Relaxed structures from a DFT study of these cases:
- bulk polar (Pca21) HfO2; stress-free
- bulk rutile IrO2; stress-free
- a shorted capacitor of polar (Pca21) HfO2 (001) between O-ended IrO2(100) electrodes; 8 cation planes thick, rutile IrO2 strained to fit the film, abrupt single-domain model

They can include metastable forms, forms that only their symmetry keeps from distorting, and reference structures, such as a clean host or a free molecule. Many lattices were held, and may come from another functional. Learned potentials proposed many of the starting structures, and made any amorphous part.

A periodic stack of film and electrode (48 Hf, 30 Ir and 156 O atoms), relaxed in r2SCAN+rVV10 with its third lattice vector free:
234
Lattice="5.2214 0 0 0 15.0354 0 1.6393 -6.4535 32.4775" pbc="T T T"
O 3.454 1.089 0.71
O 0.814 1.54 0.759
O 0.815 6.52 0.78
O 3.971 11.225 0.857
O 1.405 11.321 0.932
O 1.455 13.917 0.883
O 4.055 8.686 0.951
O 3.931 3.661 1.083
O 1.322 4.012 1.21
O 3.512 6.165 1.198
O 4.107 13.715 1.17
O 1.442 8.817 1.355
Hf 2.821 10.114 2.234
Hf 2.676 -0.012 2.325
Hf 0.202 12.441 2.271
Hf 5.253 2.586 2.389
Hf 5.15 7.492 2.426
Hf 2.639 4.904 2.554
O 4.367 0.961 3.205
O 1.745 1.532 3.235
O 1.629 6.45 3.318
O 4.434 11.042 3.317
O 1.795 11.443 3.354
O 4.272 6.016 3.511
O 3.483 8.673 3.595
O 0.985 13.867 3.558
O 3.665 3.54 3.72
O 3.547 13.687 3.683
O 1.015 3.866 3.758
O 0.806 8.7 3.837
Hf 4.911 -0.141 4.877
Hf 2.276 7.571 4.918
Hf 2.292 2.531 4.979
Hf 4.908 9.912 4.985
Hf 2.33 12.588 4.953
Hf 4.922 4.896 5.056
O 3.206 0.897 5.736
O 0.579 1.514 5.755
O 3.211 10.959 5.814
O 0.609 11.539 5.792
O 3.187 5.928 5.853
O 0.627 6.488 5.887
O 1.27 -1.1 6.186
O 3.882 8.546 6.235
O 3.898 13.573 6.212
O 3.87 3.534 6.285
O 1.282 3.867 6.297
O 1.278 8.903 6.281
Hf 2.628 -0.114 7.451
Hf 5.248 2.538 7.49
Hf 2.618 4.913 7.521
Hf 5.238 7.56 7.509
Hf 2.627 9.904 7.487
Hf 5.234 12.56 7.464
O 4.353 0.895 8.255
O 1.741 1.524 8.311
O 4.346 10.931 8.323
O 1.739 11.543 8.296
O 4.328 5.932 8.368
O 1.717 6.522 8.373
O 3.654 -1.461 8.731
O 1.055 -1.121 8.742
O 3.657 3.555 8.825
O 1.029 3.886 8.83
O 3.648 8.563 8.808
O 1.047 8.901 8.808
Hf 4.932 -0.1 9.969
Hf 2.288 2.582 10.033
Hf 2.303 7.543 10.049
Hf 4.906 9.887 10.019
Hf 2.317 12.567 9.988
Hf 4.902 4.898 10.062
O 3.202 0.915 10.752
O 0.578 11.537 10.791
O 0.604 1.519 10.882
O 3.202 5.927 10.924
O 0.578 6.546 10.858
O 3.221 10.959 10.902
O 3.892 -1.439 11.212
O 1.26 -1.136 11.278
O 1.27 8.899 11.328
O 3.887 3.545 11.382
O 1.289 3.921 11.381
O 3.885 8.573 11.367
Hf 2.596 -0.063 12.438
Hf 5.181 12.541 12.478
Hf 5.302 2.608 12.601
Hf 5.238 7.524 12.579
Hf 2.601 9.868 12.56
Hf 2.684 4.885 12.657
O 4.326 0.945 13.312
O 1.662 11.524 13.264
O 1.751 1.518 13.41
O 4.41 5.879 13.439
O 1.752 6.554 13.404
O 3.619 -1.426 13.649
O 4.198 11.04 13.574
O 1.037 -1.176 13.805
O 1.135 3.926 13.944
O 3.635 8.542 13.914
O 1.006 8.925 13.853
O 3.749 3.492 13.953
Hf 2.355 -2.506 14.925
Hf 4.91 -0.111 14.921
Hf 2.305 2.558 15.196
Hf 2.249 7.539 15.152
Hf 4.788 9.824 15.161
Hf 4.884 4.82 15.25
O 3.252 5.936 15.834
O 0.834 1.232 15.896
O 0.946 11.254 15.886
O 3.771 -1.352 16.067
O 3.471 1.09 16.169
O 1.18 -1.333 16.332
O 6.027 6.262 16.27
O 0.949 8.755 16.3
O 3.515 11.221 16.257
O 3.68 3.61 16.525
O 1.086 3.675 16.454
O 3.607 8.654 16.496
Hf 4.984 -2.499 17.364
Hf 2.126 10.109 17.418
Hf 2.443 -0.217 17.547
Hf 5.004 2.193 17.498
Hf 2.333 5.034 17.612
Hf 5.24 7.573 17.803
O 5.573 10.892 18.325
O 1.462 1.275 18.422
O 3.701 6.247 18.378
O 3.502 -1.63 18.501
O 1.732 8.488 18.59
O 4.015 0.873 18.799
O 5.02 3.561 18.817
O 6.068 -1.499 18.926
O 6.169 6.012 18.988
O 2.468 3.657 19.15
O 2.726 10.978 19.177
O 4.381 8.557 19.354
Ir 4.451 -0.754 20.045
Ir 2.61 1.803 20.037
Ir 1.055 -3.272 20.067
Ir 6.111 4.284 20.192
Ir 4.454 6.73 20.222
Ir 2.725 9.222 20.191
O 4.672 -2.49 20.945
O 2.819 0.006 20.889
O 1.135 10.022 21.002
O 1.097 2.547 21.053
O 4.538 4.976 21.08
O 2.847 7.462 21.067
O 5.465 0.024 21.547
O 2.022 -2.481 21.579
O 3.678 2.467 21.589
O 1.953 5.003 21.675
O 5.443 7.48 21.742
O 3.749 10.026 21.653
Ir 1.859 -0.711 22.44
Ir 3.643 -3.204 22.455
Ir 5.287 1.748 22.487
Ir 3.532 4.222 22.538
Ir 5.359 9.301 22.516
Ir 1.846 6.751 22.567
O 5.251 -3.934 23.346
O 3.49 -1.426 23.321
O 1.694 1.033 23.355
O 5.141 3.492 23.403
O 3.437 5.99 23.427
O 1.738 8.552 23.396
O 2.648 -3.935 23.983
O 6.103 -1.429 23.988
O 4.3 1.028 24.013
O 2.537 3.497 24.047
O 4.36 8.555 24.022
O 6.05 6.011 24.056
Ir 6.257 -3.199 24.865
Ir 4.475 -0.732 24.884
Ir 2.679 1.73 24.907
Ir 6.147 4.231 24.914
Ir 4.447 6.772 24.9
Ir 2.758 9.32 24.872
O 6.381 -4.962 25.737
O 2.842 7.536 25.745
O 4.647 -2.49 25.757
O 2.844 -0.039 25.778
O 6.281 2.455 25.792
O 4.541 4.987 25.78
O 3.778 -4.957 26.359
O 2.037 -2.49 26.399
O 5.464 -0.04 26.445
O 3.679 2.454 26.435
O 1.936 4.991 26.399
O 5.465 7.559 26.357
Ir 1.819 6.782 27.238
Ir 5.369 9.331 27.233
Ir 3.648 -3.212 27.277
Ir 1.87 -0.758 27.333
Ir 5.291 1.727 27.327
Ir 3.531 4.237 27.286
O 3.404 6.025 28.106
O 1.719 8.548 28.105
O 5.235 -3.954 28.193
O 3.49 -1.489 28.229
O 1.69 1.002 28.203
O 5.127 3.513 28.174
O 2.604 -4.009 28.687
O 6.02 6.057 28.725
O 4.338 8.545 28.651
O 4.287 1.001 28.83
O 2.506 3.523 28.779
O 6.135 -1.503 28.867
Ir 2.796 -5.744 29.563
Ir 6.172 4.331 29.649
Ir 4.426 6.811 29.569
Ir 6.342 -3.269 29.728
Ir 4.543 -0.731 29.74
Ir 2.691 1.785 29.702
O 2.814 7.577 30.521
O 6.467 -5.098 30.574
O 6.286 2.584 30.614
O 4.532 5.075 30.565
O 2.999 0.056 30.752
O 3.906 -5.013 30.864
O 4.939 -2.389 30.939
O 1.898 5.043 31.14
O 2.301 -2.721 31.233
O 5.546 0.068 31.233
O 5.387 7.48 31.164
O 3.508 2.596 31.332
Hf 6.67 8.608 32.291
Hf 3.964 -3.742 32.356
Hf 6.563 -1.357 32.368
Hf 1.875 3.425 32.403
Hf 4.419 6.148 32.385
Hf 4.11 0.993 32.473
